Relaxed crystal structures

NbMoAl6 (P4/mmm), relaxed in r2SCAN:
{"group": "P4/mmm", "cell": {"a": 3.823, "c": 8.415}, "sites": [["Nb", "1a", 0, 0, 0], ["Mo", "1d", 0.5, 0.5, 0.5], ["Al", "1b", 0, 0, 0.5], ["Al", "1c", 0.5, 0.5, 0], ["Al", "4i", 0, 0.5, 0.2546]]}

V2MoMnB4 (Pmm2), relaxed in r2SCAN:
{"group": "Pmm2", "cell": {"a": 2.989, "b": 3.071, "c": 8.058}, "sites": [["V", "1a", 0, 0, 0], ["V", "1b", 0, 0.5, 0.4888], ["Mo", "1c", 0.5, 0, 0.7009], ["Mn", "1d", 0.5, 0.5, 0.2069], ["B", "1a", 0, 0, 0.2817], ["B", "1b", 0, 0.5, 0.7965], ["B", "1c", 0.5, 0, 0.4056], ["B", "1d", 0.5, 0.5, 0.9232]]}

ZrMoMn (Cmcm), relaxed in r2SCAN:
{"group": "Cmcm", "cell": {"a": 5.158, "b": 9.116, "c": 8.69}, "sites": [["Zr", "8f", 0, 0.334, 0.0624], ["Mn", "4a", 0, 0, 0], ["Mn", "4c", 0, 0.8337, 0.25], ["Mo", "8g", 0.2448, 0.585, 0.25]]}
